Relaxed point defects in SnHf7O16 (P1)

Each is one defect in a periodic cell, named by the atoms that it adds and removes. Nearby atoms may have rearranged, and its site needn't be the most stable one. Unless it was free, the lattice is the bulk crystal's, which may come from another functional.

One O vacancy (Hf28O63Sn4, charge +2), loosely relaxed in r2SCAN:
95
Lattice="-0.1067 -0.0201 -10.622 -10.1287 -0.0158 5.2097 0.0451 10.2669 -5.2909" pbc="T T T"
O -0.41 9.458 -14.986
O -2.832 8.935 -12.851
Hf -6.478 10.05 -12.505
O -0.377 8.552 -12.44
Hf -1.509 4.882 -11.531
Hf -3.715 7.48 -11.488
O -5.443 8.562 -11.509
Hf -1.448 10.026 -11.499
O -2.943 3.883 -10.207
O -2.298 6.407 -10.175
O -2.825 8.968 -10.189
O -0.434 4.032 -9.859
O -4.777 6.811 -9.791
Hf -6.506 7.864 -9.808
O -0.385 9.32 -9.818
Hf -1.72 2.827 -8.86
O -9.809 6.762 -8.913
O -5.462 4.236 -8.829
Hf -3.758 5.378 -8.825
Hf -1.405 7.872 -8.818
O -5.437 9.374 -8.848
O -7.976 3.959 -8.496
O -7.894 9.006 -8.502
O -7.273 6.538 -8.315
O -2.309 1.249 -7.568
O -2.902 3.824 -7.539
O -2.286 6.37 -7.526
O -2.793 8.942 -7.533
O -0.398 3.349 -7.315
Hf -8.808 2.347 -7.204
Hf -6.51 4.951 -7.161
Hf -8.779 7.441 -7.16
Hf -6.471 10.006 -7.155
O -4.767 0.848 -7.138
O -4.76 6.026 -7.109
O -0.298 8.636 -7.121
O -9.889 5.958 -6.282
O -5.462 3.447 -6.171
Hf -1.432 4.894 -6.198
Hf -3.656 7.481 -6.162
O -5.399 8.598 -6.199
O -9.917 1.017 -6.05
Hf -3.754 2.321 -6.142
Hf -1.359 10.083 -6.15
O -7.879 8.909 -5.851
O -7.361 1.177 -5.774
O -7.931 3.767 -5.839
O -7.405 6.329 -5.682
O -2.342 1.259 -4.873
O -2.801 3.836 -4.898
O -2.234 6.396 -4.884
O -2.7 8.992 -4.889
Sn -8.746 0.034 -4.635
O -0.329 4.094 -4.594
Sn -8.885 5.21 -4.603
O -4.824 1.655 -4.474
Hf -6.524 2.788 -4.525
O -4.706 6.819 -4.472
Hf -6.463 7.895 -4.48
O -9.76 6.742 -3.585
O -5.333 9.369 -3.553
Hf -3.728 0.168 -3.528
Hf -1.4 2.714 -3.523
O -5.413 4.235 -3.544
Hf -3.662 5.327 -3.533
Hf -1.329 7.879 -3.498
O -7.813 1.369 -3.204
O -7.92 3.972 -3.162
O -7.858 9.112 -3.21
O -7.18 6.607 -2.986
O -2.306 1.226 -2.21
O -2.787 3.799 -2.245
O -2.219 6.381 -2.238
O -4.838 0.916 -1.87
O -0.314 3.477 -1.911
Hf -6.419 4.977 -1.86
Hf -8.719 7.458 -1.881
O -4.664 5.996 -1.804
Hf -8.754 2.462 -1.726
O -9.886 0.902 -1.044
O -9.813 5.968 -0.992
Hf -3.72 2.347 -0.898
O -5.412 3.454 -0.894
O -7.806 8.902 -0.559
O -7.843 3.81 -0.499
O -7.375 1.23 -0.448
O -7.338 6.345 -0.39
O -2.276 1.331 0.433
Sn -8.836 0.109 0.674
Sn -8.788 5.266 0.733
O -4.713 1.675 0.823
Hf -6.43 2.783 0.845
Hf -3.658 0.185 1.776
O -9.763 1.558 1.766
O -7.198 1.458 2.278

One O vacancy (Hf28O63Sn4, charge +1, atomic moments summing to 0.7 μB), loosely relaxed in r2SCAN:
95
Lattice="-0.1067 -0.0201 -10.622 -10.1287 -0.0158 5.2097 0.0451 10.2669 -5.2909" pbc="T T T"
O -0.471 9.298 -15.129
O -2.843 8.923 -12.855
O -0.379 8.566 -12.479
Hf -6.512 10.068 -12.458
Hf -1.511 4.878 -11.533
Hf -3.736 7.48 -11.477
O -5.463 8.564 -11.498
Hf -1.443 10.027 -11.523
O -7.949 8.921 -11.135
O -2.924 3.867 -10.201
O -2.312 6.398 -10.181
O -2.823 8.969 -10.201
O -0.425 4.031 -9.876
O -4.789 6.819 -9.776
Hf -6.532 7.903 -9.789
O -0.39 9.316 -9.839
Hf -1.669 2.8 -8.857
O -9.818 6.742 -8.896
O -5.464 4.239 -8.832
Hf -3.758 5.37 -8.828
Hf -1.404 7.858 -8.833
O -5.421 9.379 -8.842
O -7.974 3.959 -8.507
O -7.886 9.04 -8.468
O -7.282 6.541 -8.317
O -2.318 1.234 -7.58
O -2.88 3.809 -7.549
O -2.288 6.36 -7.535
O -2.793 8.928 -7.546
O -0.373 3.358 -7.304
Hf -8.821 2.337 -7.197
Hf -6.514 4.941 -7.157
Hf -8.774 7.458 -7.17
O -0.315 8.61 -7.178
Hf -6.468 10.051 -7.16
O -4.773 0.833 -7.109
O -4.762 6.009 -7.107
O -9.9 5.979 -6.278
Hf -3.754 2.324 -6.15
O -5.448 3.447 -6.181
Hf -1.419 4.886 -6.212
Hf -3.68 7.479 -6.161
O -5.406 8.58 -6.188
Hf -1.394 10.041 -6.195
O -7.927 3.775 -5.848
O -7.877 8.915 -5.838
O -7.403 1.212 -5.727
O -7.405 6.336 -5.686
O -2.315 1.262 -4.897
O -2.8 3.838 -4.9
O -2.248 6.392 -4.887
O -2.786 8.99 -4.892
Sn -8.902 0.106 -4.579
O -0.34 4.125 -4.586
Sn -8.884 5.215 -4.614
O -4.784 1.673 -4.46
Hf -6.52 2.771 -4.495
O -4.716 6.812 -4.459
Hf -6.464 7.907 -4.476
O -9.754 6.739 -3.588
Hf -3.718 0.171 -3.534
Hf -1.397 2.717 -3.538
O -5.42 4.247 -3.538
Hf -3.668 5.319 -3.53
Hf -1.356 7.853 -3.517
O -5.365 9.382 -3.526
O -7.944 3.977 -3.189
O -7.873 9.123 -3.188
O -7.345 1.482 -2.979
O -7.184 6.615 -2.974
O -2.295 1.233 -2.245
O -2.794 3.794 -2.243
O -2.241 6.368 -2.231
O -0.316 3.489 -1.921
Hf -6.427 4.976 -1.859
Hf -8.718 7.484 -1.866
O -4.76 0.86 -1.814
Hf -8.696 2.424 -1.757
O -4.676 5.991 -1.791
O -9.852 0.877 -1.085
O -9.815 5.984 -0.991
Hf -3.709 2.342 -0.892
O -5.411 3.444 -0.889
O -7.852 3.803 -0.516
O -7.38 1.221 -0.368
O -7.339 6.353 -0.384
O -2.26 1.31 0.421
Sn -8.846 0.103 0.679
Sn -8.786 5.271 0.732
O -4.704 1.691 0.849
Hf -6.436 2.781 0.853
O -9.741 1.608 1.702
Hf -3.676 0.176 1.776
O -7.178 1.478 2.324
O -9.853 0.95 4.374
